Relaxed crystal structures

Ba2AgO3 (Immm), relaxed in HSE06:
{"group": "Immm", "cell": {"a": 3.75, "b": 4.291, "c": 13.516}, "sites": [["Ag", "2a", 0, 0, 0], ["Ba", "4i", 0, 0, 0.3525], ["O", "2d", 0.5, 0, 0.5], ["O", "4i", 0, 0, 0.1578]]}

AlAsO3 (R-3), relaxed in HSE06:
{"group": "R-3", "cell": {"a": 4.749, "c": 22.272}, "sites": [["Al", "6c", 0, 0, 0.1667], ["As", "6c", 0, 0, 0.4161], ["O", "18f", 0.0001, 0.3363, 0.5466]]}

AlAsO3 (Pnma), relaxed in HSE06:
{"group": "Pnma", "cell": {"a": 5.541, "b": 7.243, "c": 4.88}, "sites": [["Al", "4b", 0, 0, 0.5], ["As", "4c", -0.0005, 0.25, 0.9831], ["O", "4c", 0.0381, 0.25, 0.3581], ["O", "8d", 0.1924, 0.0609, 0.8483]]}
